Relaxed structures from a DFT study of the aqueous equilibrium [MoO2(C6H7O7)(OH)] ⇌ [MoO2(C6H6O7)(OH)]⁻ + H⁺; ligand, in any protonation state: citrate

They can include metastable forms and fragments. Learned potentials proposed many of the starting structures.

A dissolved species (6 C, 8 H, 1 Mo and 10 O atoms, singlet), relaxed in B3LYP-D4 in a continuum of water:
25
pbc="F F F"
Mo -2.582 -1.165 0.048
O -1.257 -0.038 -0.83
C -0.062 0.398 -0.247
C 1.052 -0.64 -0.504
C 0.671 -2.046 -0.128
O -0.455 -2.41 0.193
O 1.685 -2.888 -0.188
C 0.28 1.756 -0.9
C 1.609 2.372 -0.55
O 2.158 3.038 -1.544
O 2.133 2.303 0.56
C -0.343 0.494 1.271
O -1.359 -0.067 1.693
O 0.471 1.097 2.073
H 1.276 -0.643 -1.584
H 1.985 -0.38 0.016
H -0.492 2.492 -0.62
H 0.221 1.619 -1.988
O -2.967 -2.231 -1.228
O -2.89 -2.312 1.541
O -3.893 -0.079 0.146
H 1.388 -3.795 0.027
H 2.986 3.47 -1.251
H 1.224 1.567 1.569
H -2.836 -1.913 2.425

A dissolved species (6 C, 8 H, 1 Mo and 10 O atoms, singlet), relaxed in B3LYP-D4 in a continuum of water:
25
pbc="F F F"
Mo 1.512 1.905 -0.393
O -0.204 1.173 0.149
C -0.536 -0.189 0.153
C -2.05 -0.347 -0.009
C -2.553 0.191 -1.325
O -3.857 0.459 -1.303
O -1.86 0.34 -2.314
C -0.089 -0.836 1.48
C 1.348 -0.568 1.829
O 2.072 0.246 1.258
O 1.784 -1.288 2.84
C 0.246 -0.825 -1.005
O 1.185 -0.207 -1.499
O -0.096 -2.039 -1.344
H -2.554 0.162 0.823
H -2.333 -1.411 0.046
H -0.264 -1.922 1.481
H -0.701 -0.412 2.294
O 3.323 1.461 -0.809
O 1.125 2.74 -1.827
O 1.651 3.11 0.809
H -4.149 0.757 -2.187
H 2.711 -1.055 3.053
H 0.482 -2.383 -2.054
H 3.807 0.939 -0.147

A dissolved species (6 C, 8 H, 1 Mo and 10 O atoms, singlet), relaxed in B3LYP-D4 in a continuum of water:
25
pbc="F F F"
Mo 1.541 1.897 -0.315
O -0.174 1.171 0.243
C -0.523 -0.187 0.21
C -2.034 -0.327 0.011
C -2.504 0.243 -1.303
O -3.804 0.529 -1.302
O -1.789 0.402 -2.276
C -0.113 -0.869 1.532
C 1.318 -0.62 1.922
O 2.069 0.181 1.374
O 1.709 -1.351 2.948
C 0.277 -0.802 -0.947
O 1.221 -0.17 -1.417
O -0.054 -2.008 -1.314
H -2.552 0.168 0.843
H -2.327 -1.39 0.036
H -0.295 -1.953 1.5
H -0.744 -0.462 2.34
O 3.338 1.434 -0.756
O 1.058 2.801 -1.677
O 1.814 3.043 0.919
H -4.076 0.849 -2.184
H 2.632 -1.134 3.188
H 0.535 -2.336 -2.024
H 3.479 0.891 -1.549

A dissolved species (6 C, 8 H, 1 Mo and 10 O atoms, singlet), relaxed in B3LYP-D4 in a continuum of water:
25
pbc="F F F"
Mo 1.477 1.967 -0.364
O -0.203 1.171 0.211
C -0.507 -0.196 0.153
C -2.017 -0.382 -0.013
C -2.538 0.219 -1.298
O -3.838 0.515 -1.34
O -1.848 0.407 -2.281
C -0.043 -0.894 1.448
C 1.387 -0.603 1.813
O 2.096 0.236 1.266
O 1.828 -1.34 2.813
C 0.284 -0.758 -1.037
O 1.196 -0.085 -1.514
O -0.015 -1.967 -1.423
H -2.524 0.066 0.854
H -2.275 -1.454 -0.018
H -0.187 -1.983 1.395
H -0.668 -0.529 2.28
O 3.277 1.572 -0.855
O 0.937 2.883 -1.696
O 1.736 3.093 0.89
H -4.284 0.345 -0.491
H 2.748 -1.095 3.037
H 0.568 -2.26 -2.152
H 3.414 1.073 -1.678

A dissolved species (6 C, 10 H, 1 Mo and 11 O atoms, singlet), relaxed in B3LYP-D4 in a continuum of water:
28
pbc="F F F"
Mo -0.002 -0.517 2.282
O -0.43 -0.316 0.298
C 0.613 -0.274 -0.645
C 0.829 -1.697 -1.234
C -0.429 -2.364 -1.762
O -0.421 -3.117 -2.721
O -1.552 -2.136 -1.091
C 0.333 0.722 -1.774
C 0.277 2.173 -1.378
O 0.259 2.61 -0.237
O 0.25 2.977 -2.436
C 1.897 0.075 0.132
O 1.76 -0.061 1.435
O 2.944 0.401 -0.399
H 1.583 -1.683 -2.029
H 1.197 -2.355 -0.428
H 1.091 0.62 -2.564
H -0.634 0.476 -2.243
O 0.064 -2.204 2.415
O -2.114 -0.598 2.57
O 0.534 0.061 3.801
O -0.769 1.653 2.052
H -1.362 -1.449 -0.38
H 0.19 3.908 -2.145
H -2.608 0.195 2.291
H -2.588 -1.381 2.235
H -0.418 2.018 1.2
H -0.493 2.262 2.755

A dissolved species (6 C, 8 H, 1 Mo and 10 O atoms, singlet), relaxed in B3LYP-D4 in a continuum of water:
25
pbc="F F F"
Mo -1.178 1.908 0.483
O 0.42 0.937 0.123
C 0.395 -0.404 -0.31
C 0.418 -1.347 0.906
C -0.652 -1.064 1.929
O -1.359 -0.06 1.936
O -0.823 -1.949 2.893
C 1.602 -0.683 -1.202
C 1.659 0.201 -2.422
O 0.711 0.807 -2.886
O 2.875 0.229 -2.969
C -0.949 -0.568 -1.065
O -1.772 0.414 -0.811
O -1.213 -1.534 -1.761
H 1.388 -1.244 1.421
H 0.338 -2.396 0.581
H 2.527 -0.569 -0.62
H 1.57 -1.728 -1.55
O -3.023 1.957 0.833
O -0.551 2.613 2.107
O -1.007 3.245 -0.515
H -0.239 -2.724 2.799
H 2.86 0.778 -3.777
H -3.538 1.147 0.993
H -0.456 2.033 2.884

A dissolved species (6 C, 8 H, 1 Mo and 10 O atoms, singlet), relaxed in B3LYP-D4 in a continuum of water:
25
pbc="F F F"
Mo 1.256 -0.727 -2.268
O 1.033 -0.07 -0.082
C -0.314 -0.079 0.417
C -0.998 1.262 0.112
C -0.957 1.675 -1.338
O -0.345 1.08 -2.219
O -1.618 2.766 -1.673
C -0.321 -0.337 1.921
C 0.26 -1.676 2.313
O 0.563 -2.55 1.526
O 0.422 -1.887 3.622
C -1.018 -1.21 -0.364
O -0.41 -1.574 -1.457
O -2.088 -1.664 0.005
H -0.504 2.059 0.694
H -2.047 1.236 0.443
H -1.355 -0.291 2.299
H 0.235 0.465 2.432
O 2.312 -2.011 -1.939
O 0.807 -0.897 -3.897
O 2.427 0.761 -2.358
H 1.522 0.719 0.214
H -2.085 3.173 -0.92
H 0.149 -1.122 4.16
H 3.072 0.899 -1.642

A dissolved species (6 C, 8 H, 1 Mo and 10 O atoms, singlet), relaxed in B3LYP-D4 in a continuum of water:
25
pbc="F F F"
Mo -1.96 0.54 1.03
O -0.097 0.144 1.032
C 0.552 -0.394 -0.097
C 1.073 0.744 -0.992
C 0.026 1.758 -1.367
O -1.092 1.836 -0.862
O 0.424 2.596 -2.302
C 1.718 -1.276 0.343
C 1.302 -2.448 1.201
O 0.16 -2.845 1.315
O 2.284 -3.088 1.844
C -0.538 -1.194 -0.855
O -1.74 -0.877 -0.455
O -0.289 -1.977 -1.756
H 1.528 0.343 -1.909
H 1.866 1.289 -0.452
H 2.232 -1.679 -0.545
H 2.455 -0.663 0.884
O -3.569 0.85 0.113
O -1.751 2.229 1.825
O -2.505 -0.35 2.344
H -1.357 2.961 1.317
H 3.155 -2.68 1.689
H -3.604 0.924 -0.857
H -0.274 3.255 -2.489

A dissolved species (6 C, 10 H, 1 Mo and 11 O atoms, singlet), relaxed in B3LYP-D4 in a continuum of water:
28
pbc="F F F"
Mo 0.427 1.348 -1.752
O -0.366 0.788 -0.045
C -0.078 -0.216 0.903
C -1.107 -0.117 2.053
C -1.365 1.263 2.631
O -1.429 2.277 1.775
O -1.583 1.445 3.817
C -0.17 -1.614 0.282
C 0.752 -1.809 -0.882
O 1.048 -0.92 -1.682
O 1.202 -3.035 -1.025
C 1.351 0.015 1.457
O 1.478 1.203 2.03
O 2.247 -0.798 1.367
H -2.077 -0.46 1.655
H -0.824 -0.791 2.87
H 0.01 -2.39 1.034
H -1.194 -1.752 -0.102
O -0.364 2.847 -1.902
O 0.77 0.978 -3.6
O -1.574 0.255 -2.413
O 1.993 1.709 -1.184
H -1.131 1.958 0.88
H 1.759 -3.106 -1.827
H 2.39 1.328 2.357
H 1.315 0.201 -3.808
H -2.004 -0.268 -1.717
H -1.478 -0.343 -3.172

A dissolved species (6 C, 8 H, 1 Mo and 10 O atoms, singlet), relaxed in B3LYP-D4 in a continuum of water:
25
pbc="F F F"
Mo 2.248 1.123 0.304
O 0.611 -0.542 0.549
C -0.345 -0.428 -0.519
C 0.282 -1.071 -1.763
C 1.673 -0.629 -2.185
O 2.37 0.163 -1.384
O 2.158 -1.02 -3.232
C -1.645 -1.152 -0.162
C -2.245 -0.673 1.135
O -1.575 -0.222 2.056
O -3.558 -0.82 1.203
C -0.589 1.086 -0.763
O 0.409 1.842 -0.417
O -1.624 1.498 -1.269
H 0.356 -2.156 -1.586
H -0.384 -0.935 -2.627
H -2.371 -1.056 -0.978
H -1.432 -2.227 -0.034
O 3.172 2.502 -0.021
O 1.323 1.917 2.066
O 3.196 0.159 1.333
H 0.111 -0.418 1.393
H -3.885 -0.549 2.083
H 0.416 2.254 1.953
H 1.328 1.355 2.862

A dissolved species (6 C, 10 H, 1 Mo and 11 O atoms, singlet), relaxed in B3LYP-D4 in a continuum of water:
28
pbc="F F F"
Mo -2.032 -1.492 0.797
O 0.209 -0.881 0.381
C 0.543 0.431 -0.061
C 1.255 1.242 1.058
C 0.513 1.271 2.373
O 0.601 0.38 3.203
O -0.291 2.303 2.619
C 1.51 0.399 -1.25
C 1.012 -0.192 -2.543
O -0.121 -0.593 -2.757
O 1.898 -0.246 -3.531
C -0.815 1.082 -0.428
O -1.865 0.398 -0.11
O -0.841 2.19 -0.951
H 2.227 0.764 1.244
H 1.429 2.26 0.688
H 1.838 1.426 -1.477
H 2.419 -0.148 -0.951
O -1.337 -3.029 1.055
O -1.92 -0.691 2.497
O -3.709 -1.736 0.724
O -1.925 -1.935 -1.374
H 0.977 -1.391 0.687
H -0.285 2.967 1.906
H 2.769 0.108 -3.273
H -1.046 -0.576 2.924
H -1.23 -1.434 -1.879
H -1.784 -2.876 -1.571

A dissolved species with 12 outer waters (6 C, 32 H, 1 Mo and 22 O atoms, singlet), relaxed in B3LYP-D4 in a continuum of water:
61
pbc="F F F"
Mo 0.333 2.162 0.735
O -1.567 1.849 0.964
C -2.152 0.576 1.069
C -3.598 0.624 0.575
C -3.696 0.897 -0.908
O -4.923 1.08 -1.339
O -2.716 0.925 -1.645
C -2.089 0.1 2.537
C -0.682 0.062 3.077
O 0.237 0.767 2.638
O -0.488 -0.784 4.048
C -1.293 -0.371 0.222
O -0.146 0.018 -0.068
O -1.761 -1.53 -0.064
H -4.147 1.398 1.13
H -4.105 -0.332 0.778
H -2.553 -0.888 2.658
H -2.66 0.816 3.151
O 2.083 1.397 0.767
O 0.37 2.816 -0.85
O 0.483 3.515 1.768
H -4.936 1.19 -2.357
H 0.519 -0.842 4.307
H -1.141 -2.068 -0.784
H 2.311 0.615 1.347
O 2.961 -0.791 2.04
H 3.932 -0.664 1.921
H 2.676 -1.396 1.321
O -0.989 -0.487 -3.352
H -0.2 0.117 -3.329
H -1.595 -0.091 -2.693
O -2.869 0.249 -5.261
H -3.115 -0.531 -5.783
H -2.149 -0.059 -4.661
O 4.688 2.461 0.996
H 3.74 2.242 0.894
H 5.094 1.6 1.222
O -0.627 -3.364 2.272
H -0.598 -2.725 3.002
H -1.071 -2.882 1.557
O 1.083 1.265 -3.139
H 0.743 1.871 -2.45
H 1.872 0.867 -2.705
O 3.152 0.298 -1.549
H 4.068 0.585 -1.685
H 2.842 0.777 -0.744
O -0.411 -2.643 -1.804
H 0.517 -2.565 -1.485
H -0.52 -1.931 -2.491
O -4.983 1.357 -3.919
H -4.226 0.921 -4.392
H -5.785 0.971 -4.305
O 1.885 -1.9 -0.355
H 1.177 -1.249 -0.165
H 2.511 -1.367 -0.889
O 5.624 -0.165 1.663
H 6.082 -0.639 0.95
H 6.21 -0.245 2.433
O 1.995 -1.006 4.552
H 2.404 -0.997 3.645
H 2.201 -1.876 4.927

A dissolved species with 12 outer waters (6 C, 32 H, 1 Mo and 22 O atoms, singlet), relaxed in B3LYP-D4 in a continuum of water:
61
pbc="F F F"
Mo 0.094 1.231 -0.284
O -1.588 0.295 -0.096
C -1.717 -1.103 -0.168
C -3.136 -1.43 -0.666
C -3.422 -0.58 -1.886
O -4.349 0.339 -1.693
O -2.812 -0.712 -2.938
C -1.462 -1.724 1.218
C -0.208 -1.209 1.871
O 0.507 -0.329 1.377
O 0.079 -1.742 3.024
C -0.638 -1.58 -1.157
O 0.257 -0.77 -1.451
O -0.7 -2.787 -1.581
H -3.852 -1.208 0.134
H -3.205 -2.494 -0.93
H -1.416 -2.823 1.166
H -2.302 -1.47 1.882
O 1.991 1.084 -0.346
O -0.147 2.092 -1.744
O -0.18 2.377 0.973
H -4.402 0.993 -2.481
H 0.882 -1.256 3.437
H 0.083 -3.04 -2.268
H 2.482 0.604 0.361
O 3.54 -0.17 1.619
H 3.147 -0.304 2.515
H 4.485 -0.37 1.698
O 3.31 -2.37 -2.246
H 3.301 -1.402 -2.438
H 3.125 -2.439 -1.278
O 1.319 2.198 3.461
H 0.703 2.202 2.703
H 2.174 2.489 3.063
O -4.565 1.797 0.879
H -4.369 1.273 0.083
H -3.77 1.718 1.451
O -2.381 1.704 2.676
H -2.233 0.771 2.894
H -1.601 1.953 2.141
O 3.163 0.349 -2.726
H 2.756 0.67 -1.887
H 4.021 0.795 -2.775
O -2.29 3.62 -2.708
H -1.527 3.086 -2.397
H -1.918 4.224 -3.369
O 2.641 -2.575 0.42
H 2.927 -1.738 0.848
H 3.139 -3.268 0.877
O 1.079 -3.38 -3.213
H 1.19 -4.342 -3.274
H 1.96 -3.017 -2.882
O 2.049 -0.34 3.934
H 1.735 0.608 3.852
H 2.362 -0.456 4.844
O -4.415 2.151 -3.529
H -3.616 2.696 -3.297
H -4.242 1.807 -4.419
O 3.703 2.689 2.139
H 3.777 1.744 1.895
H 4.482 2.869 2.688

A dissolved species with 12 outer waters (6 C, 32 H, 1 Mo and 22 O atoms, singlet), relaxed in B3LYP-D4 in a continuum of water:
61
pbc="F F F"
Mo -1.441 -1.141 1.281
O 0.473 -0.836 1.137
C 1.183 -1.177 -0.038
C 1.198 0.015 -1.016
C -0.182 0.498 -1.37
O -1.173 0.262 -0.663
O -0.28 1.196 -2.461
C 2.611 -1.567 0.334
C 2.653 -2.693 1.346
O 1.795 -3.571 1.369
O 3.655 -2.722 2.194
C 0.39 -2.328 -0.695
O -0.785 -2.485 -0.179
O 0.801 -2.944 -1.675
H 1.746 -0.24 -1.932
H 1.724 0.858 -0.539
H 3.148 -1.909 -0.566
H 3.139 -0.684 0.714
O -3.048 -1.382 0.43
O -1.77 0.487 2.14
O -1.526 -2.194 2.591
H -1.951 1.334 1.623
H 4.304 -1.934 2.122
H -3.196 -1.259 -0.594
H -1.279 1.404 -2.668
O -1.579 -2.743 -3.326
H -1.287 -2.406 -4.187
H -0.752 -2.905 -2.827
O -2.754 1.522 -2.956
H -2.973 1.618 -3.916
H -3.161 2.296 -2.489
O 0.354 3.426 0.595
H 0.782 2.746 1.174
H 0.752 3.298 -0.279
O 4.144 1.591 2.471
H 4.428 2.24 1.809
H 3.156 1.56 2.395
O -3.424 -1.11 -2.077
H -3.218 -0.186 -2.345
H -2.745 -1.67 -2.53
O -2.206 2.544 0.526
H -2.122 1.854 -0.16
H -1.299 2.956 0.534
O -0.352 1.4 4.368
H -0.976 1.056 3.692
H -0.746 2.232 4.672
O -3.804 3.61 -1.514
H -3.283 3.444 -0.697
H -3.507 4.475 -1.834
O 1.166 -4.904 3.743
H 1.981 -5.27 4.117
H 1.453 -4.463 2.914
O 1.433 1.521 2.259
H 0.916 1.593 3.095
H 1.122 0.674 1.867
O 5.36 -0.798 2.163
H 4.916 0.091 2.241
H 5.856 -0.766 1.33
O -3.376 1.738 -5.609
H -2.593 1.794 -6.18
H -3.85 0.952 -5.923

A dissolved species with 12 outer waters (6 C, 32 H, 1 Mo and 22 O atoms, singlet), relaxed in B3LYP-D4 in a continuum of water:
61
pbc="F F F"
Mo -0.376 -0.799 0.455
O 1.518 -1.169 0.256
C 2.088 -1.369 -1.022
C 2.532 -0.021 -1.617
C 1.437 1.011 -1.605
O 0.354 0.837 -1.032
O 1.694 2.124 -2.228
C 3.283 -2.322 -0.893
C 2.893 -3.568 -0.116
O 2.046 -4.346 -0.534
O 3.491 -3.796 1.037
C 0.955 -1.963 -1.897
O -0.212 -1.85 -1.35
O 1.161 -2.43 -3.013
H 2.901 -0.146 -2.646
H 3.367 0.38 -1.021
H 3.604 -2.63 -1.899
H 4.112 -1.791 -0.412
O -1.989 -0.225 -0.249
O -0.106 0.556 1.69
O -0.861 -2.079 1.441
H -0.086 1.539 1.436
H 4.119 -3.059 1.349
H -2.097 0.491 -0.974
H 0.903 2.774 -2.093
O 5.016 -1.959 2.047
H 5.799 -1.743 1.517
H 4.456 -1.138 2.04
O -2.33 1.612 -2.03
H -3.202 2.029 -1.955
H -1.675 2.346 -1.937
O -4.129 -1.312 3.177
H -4.266 -1.424 2.207
H -3.505 -2.032 3.422
O -2.558 0.924 3.244
H -3.122 0.108 3.229
H -1.697 0.648 2.877
O -4.334 -1.565 0.423
H -3.53 -1.079 0.134
H -5.075 -1.078 0.032
O -3.044 2.682 1.227
H -3.208 2.165 0.423
H -2.983 2.01 1.956
O 3.263 0.112 2.01
H 2.598 -0.275 1.4
H 3.573 0.913 1.562
O -0.396 3.078 1.035
H -1.39 3.041 1.132
H -0.089 3.726 1.688
O -0.355 3.57 -1.686
H -0.454 4.513 -1.969
H -0.331 3.556 -0.7
O -2.184 -3.274 3.685
H -1.615 -2.96 2.956
H -1.676 -3.092 4.49
O -1.142 -3.128 -4.453
H -0.325 -2.905 -3.953
H -0.832 -3.638 -5.215
O -0.642 6.136 -2.565
H 0.091 6.716 -2.303
H -1.434 6.571 -2.21

A dissolved species (6 C, 9 H, 1 Mo and 11 O atoms, charge -1, singlet), relaxed in B3LYP-D4 in a continuum of water:
27
pbc="F F F"
Mo -1.861 -0.532 -1.398
O -0.173 0.311 -0.749
C 0.095 0.496 0.627
C 1.595 0.375 0.898
C 2.201 -0.975 0.626
O 1.588 -1.999 0.367
O 3.527 -0.957 0.734
C -0.414 1.896 1.061
C 0.084 3.053 0.215
O 0.302 4.161 0.675
O 0.225 2.827 -1.086
C -0.737 -0.544 1.41
O -1.664 -1.085 0.7
O -0.535 -0.763 2.606
H 2.148 1.123 0.308
H 1.8 0.607 1.956
H -1.513 1.912 0.971
H -0.161 2.093 2.11
O -1.345 -0.421 -3.032
O -3.152 -1.962 -1.413
O -2.962 0.752 -1.176
O -0.457 -2.506 -1.364
H 3.884 -1.854 0.581
H 0.051 1.856 -1.264
H -2.777 -2.858 -1.409
H 0.282 -2.349 -0.732
H -0.033 -2.657 -2.223

A dissolved species (6 C, 7 H, 1 Mo and 10 O atoms, charge -1, singlet), relaxed in B3LYP-D4 in a continuum of water:
24
pbc="F F F"
Mo 1.914 -0.17 -1.868
O 0.267 -0.896 -1.135
C -0.242 -0.537 0.126
C -0.977 -1.775 0.689
C -1.87 -1.609 1.91
O -2.98 -2.121 1.96
O -1.401 -0.935 2.945
C -1.207 0.655 -0.03
C -0.613 1.834 -0.752
O 0.46 1.835 -1.343
O -1.383 2.91 -0.701
C 0.974 -0.127 0.994
O 2.036 0.102 0.331
O 0.876 -0.021 2.231
H -0.227 -2.544 0.938
H -1.605 -2.172 -0.118
H -1.584 1.001 0.943
H -2.084 0.326 -0.612
O 2.87 -1.582 -1.979
O 3.228 1.224 -1.743
O 1.382 0.151 -3.467
H -0.48 -0.546 2.751
H -0.975 3.64 -1.208
H 3.619 1.358 -0.863

A dissolved species (6 C, 7 H, 1 Mo and 10 O atoms, charge -1, singlet), relaxed in B3LYP-D4 in a continuum of water:
24
pbc="F F F"
Mo -0.957 -2.142 -0.814
O -0.135 -0.357 -1.031
C -0.268 0.648 -0.048
C 0.89 0.538 0.961
C 1.036 -0.831 1.576
O 0.431 -1.831 1.206
O 1.894 -0.961 2.575
C -0.277 2.024 -0.736
C 0.873 2.28 -1.694
O 1.31 1.246 -2.406
O 1.358 3.388 -1.858
C -1.612 0.406 0.682
O -2.102 -0.759 0.454
O -2.106 1.261 1.42
H 1.847 0.763 0.46
H 0.774 1.278 1.768
H -0.294 2.827 0.01
H -1.197 2.107 -1.34
O -2.097 -2.207 -2.078
O -1.702 -3.445 0.374
O 0.429 -2.956 -1.417
H 0.832 0.419 -2.104
H 2.32 -0.118 2.816
H -1.248 -3.578 1.224

A dissolved species (6 C, 7 H, 1 Mo and 10 O atoms, charge -1, singlet), relaxed in B3LYP-D4 in a continuum of water:
24
pbc="F F F"
Mo 0.127 1.827 1.586
O -1.044 0.869 0.438
C -0.602 -0.303 -0.238
C 0.218 0.122 -1.47
C 1.407 1.044 -1.206
O 1.483 1.664 -0.071
O 2.256 1.193 -2.092
C -1.874 -1.083 -0.627
C -1.745 -2.239 -1.608
O -0.808 -3.142 -1.388
O -2.513 -2.363 -2.552
C 0.318 -1.068 0.75
O 0.809 -0.352 1.672
O 0.556 -2.283 0.581
H -0.455 0.657 -2.16
H 0.596 -0.76 -2.005
H -2.335 -1.485 0.291
H -2.576 -0.364 -1.066
O -0.317 3.43 1.218
O -0.451 1.585 3.178
O 2.076 2.184 2.391
H -0.226 -2.884 -0.586
H 2.793 2.026 1.748
H 2.31 1.723 3.216

A dissolved species (6 C, 7 H, 1 Mo and 10 O atoms, charge -1, singlet), relaxed in B3LYP-D4 in a continuum of water:
24
pbc="F F F"
Mo 1.485 -2.337 -0.436
O 1.281 -0.084 0.181
C -0.053 0.43 0.025
C -0.937 -0.075 1.175
C -0.991 -1.58 1.409
O -0.162 -2.362 0.783
O -1.815 -2.03 2.205
C 0.048 1.969 0.003
C -1.237 2.779 0.101
O -1.357 3.694 0.903
O -2.212 2.497 -0.744
C -0.539 -0.176 -1.312
O -0.006 -1.279 -1.649
O -1.431 0.393 -1.965
H -0.572 0.378 2.113
H -1.972 0.27 1.041
H 0.676 2.267 0.852
H 0.561 2.274 -0.923
O 2.542 -2.511 0.894
O 2.683 -1.649 -1.751
O 1.24 -3.888 -1.089
H 1.63 0.125 1.066
H 3.108 -0.793 -1.57
H -1.97 1.689 -1.313

A dissolved species (6 C, 7 H, 1 Mo and 10 O atoms, charge -1, singlet), relaxed in B3LYP-D4 in a continuum of water:
24
pbc="F F F"
Mo -0.22 1.86 -1.499
O 0.288 0.093 -0.778
C -0.036 -0.349 0.515
C -0.985 -1.569 0.431
C -2.218 -1.257 -0.38
O -2.22 -1.833 -1.584
O -3.125 -0.54 0.004
C 1.24 -0.775 1.256
C 2.277 0.318 1.319
O 2.028 1.497 1.495
O 3.523 -0.143 1.188
C -0.743 0.822 1.238
O -0.94 1.842 0.465
O -1.092 0.761 2.413
H -1.3 -1.851 1.445
H -0.436 -2.404 -0.022
H 0.992 -1.051 2.294
H 1.665 -1.663 0.77
O -1.793 2.089 -2.134
O 0.54 3.367 -1.215
O 0.804 1.326 -3.028
H -3.033 -1.583 -2.065
H 4.157 0.594 1.283
H 0.627 0.451 -3.411

A dissolved species (6 C, 7 H, 1 Mo and 10 O atoms, charge -1, singlet), relaxed in B3LYP-D4 in a continuum of water:
24
pbc="F F F"
Mo 2.005 0.873 1.635
O 0.541 0.713 0.325
C -0.195 -0.463 0.13
C -0.359 -0.735 -1.368
C 0.95 -0.913 -2.094
O 1.999 -1.247 -1.576
O 0.834 -0.694 -3.407
C -1.572 -0.357 0.848
C -2.34 0.875 0.444
O -2.226 1.962 0.982
O -3.168 0.669 -0.585
C 0.566 -1.607 0.842
O 1.527 -1.17 1.591
O 0.24 -2.786 0.739
H -0.942 -1.658 -1.521
H -0.923 0.078 -1.845
H -1.388 -0.288 1.929
H -2.162 -1.257 0.634
O 1.691 0.928 3.318
O 2.021 2.721 1.133
O 3.651 0.518 1.332
H 1.18 3.208 1.174
H 1.688 -0.871 -3.846
H -3.62 1.504 -0.815

A dissolved species (6 C, 7 H, 1 Mo and 10 O atoms, charge -1, singlet), relaxed in B3LYP-D4 in a continuum of water:
24
pbc="F F F"
Mo -2.063 0.587 -1.805
O -1.083 -0.489 -0.472
C 0.191 -0.155 0.013
C 1.206 -1.15 -0.616
C 2.657 -0.895 -0.284
O 3.161 -1.089 0.808
O 3.36 -0.449 -1.328
C 0.194 -0.241 1.542
C -0.823 0.662 2.19
O -1.196 1.729 1.737
O -1.261 0.185 3.358
C 0.518 1.266 -0.491
O -0.336 1.698 -1.362
O 1.519 1.879 -0.13
H 0.951 -2.153 -0.244
H 1.065 -1.128 -1.704
H 1.179 0.056 1.938
H 0.022 -1.28 1.854
O -1.722 0.741 -3.474
O -3.258 -0.906 -1.897
O -3.073 1.864 -1.274
H 4.287 -0.303 -1.06
H -1.874 0.827 3.766
H -3.618 -1.255 -1.064

A dissolved species (6 C, 7 H, 1 Mo and 10 O atoms, charge -1, singlet), relaxed in B3LYP-D4 in a continuum of water:
24
pbc="F F F"
Mo 0.642 2.597 -0.445
O -0.288 0.884 -0.211
C 0.358 -0.351 -0.038
C 0.255 -1.198 -1.32
C -1.141 -1.502 -1.808
O -2.186 -1.144 -1.299
O -1.107 -2.24 -2.925
C -0.22 -1.093 1.174
C -0.108 -0.317 2.461
O 0.757 0.502 2.709
O -1.056 -0.648 3.342
C 1.865 -0.05 0.158
O 2.159 1.191 -0.062
O 2.683 -0.922 0.44
H 0.78 -2.156 -1.187
H 0.77 -0.674 -2.142
H -1.268 -1.358 0.996
H 0.332 -2.036 1.323
O 1.523 3.13 -1.813
O -1.072 3.303 -0.928
O 1.068 3.508 0.943
H -2.018 -2.421 -3.226
H -0.911 -0.162 4.177
H -1.815 3.156 -0.318

A dissolved species (6 C, 7 H, 1 Mo and 10 O atoms, charge -1, singlet), relaxed in B3LYP-D4 in a continuum of water:
24
pbc="F F F"
Mo 2.809 0.45 0.083
O 0.928 0.549 0.677
C -0.113 -0.172 0.07
C -0.475 -1.35 1.02
C -1.457 -2.368 0.495
O -1.152 -3.495 0.146
O -2.718 -1.929 0.472
C -1.305 0.761 -0.17
C -0.938 1.973 -0.987
O -0.121 1.979 -1.89
O -1.634 3.058 -0.64
C 0.439 -0.756 -1.248
O 1.723 -0.625 -1.355
O -0.277 -1.326 -2.066
H -0.881 -0.909 1.943
H 0.456 -1.88 1.257
H -2.098 0.233 -0.721
H -1.729 1.073 0.793
O 3.736 -0.928 0.498
O 3.145 1.68 1.511
O 3.57 1.335 -1.17
H -3.304 -2.626 0.118
H -1.396 3.803 -1.226
H 2.789 1.471 2.391

A dissolved species (6 C, 7 H, 1 Mo and 10 O atoms, charge -1, singlet), relaxed in B3LYP-D4 in a continuum of water:
24
pbc="F F F"
Mo -0.484 -0.143 -2.407
O 0.471 0.243 -0.763
C -0.076 -0.048 0.499
C 0.499 0.904 1.543
C 0.224 2.356 1.243
O -0.649 2.763 0.498
O 1.035 3.174 1.918
C 0.198 -1.538 0.869
C 1.638 -1.936 0.616
O 2.5 -1.913 1.478
O 1.959 -2.333 -0.615
C -1.607 0.077 0.345
O -1.974 0.047 -0.902
O -2.375 0.124 1.298
H 1.583 0.753 1.644
H 0.056 0.687 2.529
H -0.029 -1.697 1.93
H -0.458 -2.179 0.264
O 0.466 0.887 -3.385
O 0.04 -1.77 -2.62
O -2.096 -0.042 -3.448
H 0.795 4.102 1.734
H 1.218 -2.26 -1.263
H -2.933 -0.258 -3.005

A dissolved species (6 C, 9 H, 1 Mo and 11 O atoms, charge -1, singlet), relaxed in B3LYP-D4 in a continuum of water:
27
pbc="F F F"
Mo -2.039 1.089 0.633
O -0.394 0.434 -0.355
C 0.319 -0.657 0.136
C -0.309 -2.004 -0.372
C -0.716 -1.916 -1.826
O 0.002 -2.27 -2.748
O -1.926 -1.429 -2.089
C 1.791 -0.587 -0.269
C 2.535 0.628 0.225
O 3.763 0.805 -0.264
O 2.119 1.426 1.048
C 0.112 -0.685 1.667
O -0.937 -0.012 2.038
O 0.822 -1.331 2.432
H -1.2 -2.233 0.228
H 0.415 -2.819 -0.253
H 1.872 -0.624 -1.367
H 2.334 -1.468 0.111
O -2.877 1.815 1.949
O -3.072 -0.182 0.1
O -2.245 2.428 -0.711
O -0.308 2.662 1.396
H -2.389 -1.09 -1.281
H 4.006 0.119 -0.911
H -1.941 2.201 -1.606
H 0.565 2.236 1.241
H -0.304 3.462 0.849

A dissolved species (6 C, 7 H, 1 Mo and 10 O atoms, charge -1, singlet), relaxed in B3LYP-D4 in a continuum of water:
24
pbc="F F F"
Mo 2.077 0.304 -0.605
O 0.51 -0.703 -0.223
C -0.665 -0.069 0.241
C -0.583 0.109 1.767
C 0.685 0.781 2.294
O 1.674 0.964 1.493
O 0.718 1.111 3.491
C -1.881 -0.912 -0.129
C -2.028 -1.149 -1.611
O -1.488 -0.494 -2.482
O -2.855 -2.163 -1.879
C -0.682 1.324 -0.441
O 0.475 1.652 -0.926
O -1.679 2.037 -0.453
H -0.635 -0.888 2.234
H -1.453 0.676 2.126
H -1.835 -1.879 0.392
H -2.798 -0.409 0.218
O 3.267 -0.891 0.251
O 2.343 -0.103 -2.218
O 3.082 1.903 -0.555
H 3.82 -1.476 -0.296
H -2.954 -2.259 -2.846
H 2.887 2.535 0.159
